Relaxed structures from a DFT study of Hf(HBr)(NH)Br3 adsorbed on Hf/N-terminated HfN(100)

They can include metastable forms and reference structures, such as a clean host or a free molecule. Learned potentials proposed many of the starting structures, and made any amorphous part.

A slab (Br4H2Hf41N41), relaxed in rev-vdW-DF2 with the first 40 atoms held:
88
Lattice="10.1277 0 0 0 10.1277 0 0 0 25" pbc="T T F"
N 0.01 0 6
Hf 5.074 0 6
N 3.048 1.013 6
Hf 8.112 1.013 6
Hf 1.023 2.026 6
N 6.087 2.026 6
Hf 4.061 3.038 6
N 9.125 3.038 6
N 2.035 4.051 6
Hf 7.099 4.051 6
Hf 0.01 5.064 6
N 5.074 5.064 6
Hf 3.048 6.077 6
N 8.112 6.077 6
N 1.023 7.089 6
Hf 6.087 7.089 6
N 4.061 8.102 6
Hf 9.125 8.102 6
Hf 2.035 9.115 6
N 7.099 9.115 6
Hf 0.01 0 8.265
N 5.074 0 8.265
Hf 3.048 1.013 8.265
N 8.112 1.013 8.265
N 1.023 2.026 8.265
Hf 6.087 2.026 8.265
N 4.061 3.038 8.265
Hf 9.125 3.038 8.265
Hf 2.035 4.051 8.265
N 7.099 4.051 8.265
N 0.01 5.064 8.265
Hf 5.074 5.064 8.265
N 3.048 6.077 8.265
Hf 8.112 6.077 8.265
Hf 1.023 7.089 8.265
N 6.087 7.089 8.265
Hf 4.061 8.102 8.265
N 9.125 8.102 8.265
N 2.035 9.115 8.265
Hf 7.099 9.115 8.265
Hf 8.103 1 10.512
Hf 1.023 2.025 10.513
Hf 4.07 3.049 10.511
Hf 7.09 4.087 10.517
Hf 10.123 5.077 10.517
Hf 3.083 6.093 10.517
Hf 9.093 8.092 10.519
Hf 2.055 9.1 10.518
Hf 5.079 10.088 10.516
N 3.056 1.01 10.564
N 6.087 2.023 10.568
N 9.117 3.039 10.562
N 2.036 4.061 10.563
N 5.076 5.067 10.565
N 8.107 6.082 10.571
N 1.023 7.09 10.566
N 4.056 8.102 10.57
N 7.096 9.115 10.563
N 0.011 10.12 10.562
Hf 6.08 7.095 10.695
Hf 0.021 0.007 12.698
Hf 3.041 1.027 12.699
Hf 6.089 2.027 12.695
Hf 9.13 3.033 12.7
Hf 2.025 4.045 12.696
Hf 1.014 7.086 12.701
N 5.067 0.029 12.771
N 8.126 1.047 12.783
N 1.021 2.026 12.847
N 4.047 3.006 12.785
N 7.112 4.031 12.791
Hf 5.056 5.004 12.816
N 0.042 5.051 12.794
N 3.022 6.061 12.772
Hf 8.161 6.053 12.836
N 9.147 8.112 12.793
N 2.012 9.126 12.825
Hf 7.136 9.164 12.819
N 6.073 7.094 12.961
Hf 4.008 8.127 12.952
Hf 5.98 7.153 15.111
N 4.199 8.028 15.051
Br 4.934 4.707 15.569
Br 8.441 5.916 15.585
Br 7.297 9.459 15.564
H 3.526 8.34 15.755
Br 5.779 7.32 18.112
H 5.188 6.016 18.28

A slab (Br4H2Hf41N41), relaxed in rev-vdW-DF2 with the first 40 atoms held:
88
Lattice="10.1277 0 0 0 10.1277 0 0 0 25" pbc="T T F"
N 0.01 0 6
Hf 5.074 0 6
N 3.048 1.013 6
Hf 8.112 1.013 6
Hf 1.023 2.026 6
N 6.087 2.026 6
Hf 4.061 3.038 6
N 9.125 3.038 6
N 2.035 4.051 6
Hf 7.099 4.051 6
Hf 0.01 5.064 6
N 5.074 5.064 6
Hf 3.048 6.077 6
N 8.112 6.077 6
N 1.023 7.089 6
Hf 6.087 7.089 6
N 4.061 8.102 6
Hf 9.125 8.102 6
Hf 2.035 9.115 6
N 7.099 9.115 6
Hf 0.01 0 8.265
N 5.074 0 8.265
Hf 3.048 1.013 8.265
N 8.112 1.013 8.265
N 1.023 2.026 8.265
Hf 6.087 2.026 8.265
N 4.061 3.038 8.265
Hf 9.125 3.038 8.265
Hf 2.035 4.051 8.265
N 7.099 4.051 8.265
N 0.01 5.064 8.265
Hf 5.074 5.064 8.265
N 3.048 6.077 8.265
Hf 8.112 6.077 8.265
Hf 1.023 7.089 8.265
N 6.087 7.089 8.265
Hf 4.061 8.102 8.265
N 9.125 8.102 8.265
N 2.035 9.115 8.265
Hf 7.099 9.115 8.265
Hf 8.114 1.014 10.513
Hf 1.031 2.039 10.512
Hf 4.052 3.079 10.518
Hf 7.077 4.065 10.516
Hf 0.042 5.071 10.526
Hf 6.049 7.075 10.518
Hf 9.134 8.094 10.517
Hf 2.044 9.081 10.523
Hf 5.065 10.116 10.513
N 0.018 0.002 10.556
N 3.048 1.016 10.562
N 6.078 2.027 10.564
N 9.121 3.047 10.56
N 2.037 4.05 10.558
N 5.079 5.064 10.561
N 8.111 6.077 10.562
N 1.027 7.082 10.57
N 4.058 8.101 10.561
N 7.096 9.106 10.562
Hf 3.057 6.068 10.693
Hf 0.002 0.006 12.695
Hf 3.045 1.012 12.693
Hf 6.092 2.014 12.699
Hf 9.117 3.035 12.699
Hf 8.111 6.076 12.696
Hf 7.109 9.124 12.696
N 5.083 0.024 12.786
N 8.112 1.014 12.844
N 1.01 1.998 12.777
N 4.066 3.006 12.774
Hf 2.004 4.014 12.814
N 7.123 4.039 12.813
N 10.114 5.062 12.815
Hf 0.98 7.114 12.79
N 6.11 7.108 12.783
Hf 4.074 8.145 12.804
N 9.101 8.11 12.798
N 2.021 9.137 12.798
Hf 5.12 5.04 12.917
N 3.052 6.073 13.062
N 5.038 5.081 15.038
Hf 3.293 5.886 15.32
Br 1.774 3.71 15.524
Br 4.075 8.533 15.559
H 5.699 4.741 15.74
Br 0.616 7.777 15.656
H 2.007 8.393 15.796
Br 3.18 6.003 17.889
